Relaxed structures: I41/amd Sn(100) on P42/mnm MoO2(101)

3 cells of Sn(100) on 2 of MoO2(101), with [010] along [10-1]; the film is strained by +2.8% and −3.9% in the plane and +1.4% along its normal. The learned potential PET-MAD placed the film on the substrate, for up to three pairs of terminations. DFT then relaxed up to 6 Å on each side of the interface, with the rest of the substrate held and the rest of the film rigid, and the same atoms of each slab alone.

The interface (Mo20O40Sn24), relaxed in r2SCAN+rVV10:
84
Lattice="0 5.6079 0 -9.8239 0 0 0 0 35.84" pbc="T T F"
O -8.702 1.42 6.934
O -3.791 1.42 6.934
O -8.486 4.228 6.935
O -3.574 4.228 6.935
Mo -7.523 2.648 7.672
Mo -2.611 2.648 7.672
Mo -9.663 5.453 7.672
Mo -4.751 5.453 7.672
O -6.268 1.129 8.132
O -1.356 1.129 8.132
O -6.011 3.932 8.131
O -1.099 3.932 8.131
O -8.743 0.258 9.285
O -3.831 0.258 9.285
O -8.448 3.062 9.283
O -3.536 3.062 9.283
Mo -7.304 1.494 9.845
Mo -2.392 1.494 9.845
Mo -4.974 4.297 9.842
Mo -0.062 4.297 9.842
O -5.9 2.633 10.603
O -0.988 2.633 10.603
O -6.377 5.438 10.604
O -1.465 5.438 10.604
O -8.349 1.468 11.632
O -3.437 1.468 11.632
O -8.839 4.268 11.633
O -3.927 4.268 11.633
Mo -4.912 2.611 12.377
Mo 0 2.611 12.377
Mo -7.368 5.415 12.377
Mo -2.456 5.415 12.377
O -5.974 1.031 12.934
O -1.054 1.025 12.94
O -6.305 3.835 12.935
O -1.402 3.829 12.939
O -8.411 0.247 14.017
O -3.508 0.252 14.016
O -3.868 3.05 14.016
O -8.772 3.057 14.017
Mo -4.947 1.472 14.583
Mo -0.003 1.472 14.576
Mo -7.332 4.277 14.583
Mo -2.453 4.276 14.577
O -6.424 2.572 15.284
O -1.506 2.569 15.286
O -5.854 5.375 15.287
O -0.95 5.373 15.283
O -8.827 1.468 16.39
O -3.948 1.491 16.4
O -8.331 4.296 16.4
O -3.451 4.271 16.39
Mo -2.413 2.452 17.074
Mo -0.043 5.256 17.071
Mo -7.317 2.475 17.152
Mo -4.96 5.279 17.156
O -6.294 0.975 17.55
O -1.376 1.006 17.452
O -5.985 3.777 17.549
O -1.079 3.81 17.452
Sn -8.697 2.803 19.736
Sn -3.542 5.602 19.729
Sn -2.211 2.797 20.011
Sn -0.201 5.604 20.007
Sn -5.48 2.724 20.171
Sn -6.751 5.528 20.165
Sn -8.39 2.791 22.729
Sn -3.836 5.595 22.726
Sn -1.849 2.771 22.913
Sn -0.552 5.575 22.909
Sn -5.095 2.792 23.018
Sn -7.127 5.595 23.016
Sn -8.748 2.762 25.889
Sn -5.473 2.762 25.889
Sn -2.199 2.762 25.889
Sn -6.753 5.566 25.889
Sn -3.479 5.566 25.889
Sn -0.204 5.566 25.889
Sn -8.457 2.766 28.851
Sn -5.182 2.766 28.851
Sn -1.908 2.766 28.851
Sn -7.042 5.569 28.853
Sn -3.768 5.569 28.853
Sn -0.493 5.569 28.853

The strained slab of I41/amd Sn(100) alone (Sn24), relaxed in r2SCAN+rVV10:
24
Lattice="0 5.6079 0 -9.8239 0 0 0 0 22.4" pbc="T T F"
Sn -6.854 0.009 6.837
Sn -3.579 0.009 6.836
Sn -0.305 0.008 6.837
Sn -8.643 2.812 6.837
Sn -5.368 2.813 6.837
Sn -2.094 2.812 6.837
Sn -7.022 0.008 9.729
Sn -3.747 0.008 9.729
Sn -0.472 0.008 9.729
Sn -8.476 2.812 9.73
Sn -5.201 2.812 9.73
Sn -1.926 2.812 9.73
Sn -6.752 0.007 12.683
Sn -3.477 0.007 12.683
Sn -0.203 0.007 12.683
Sn -8.747 2.811 12.683
Sn -5.472 2.811 12.683
Sn -2.197 2.811 12.683
Sn -7.041 0.011 15.648
Sn -3.766 0.011 15.648
Sn -0.491 0.011 15.648
Sn -8.456 2.815 15.646
Sn -5.181 2.815 15.646
Sn -1.906 2.815 15.646
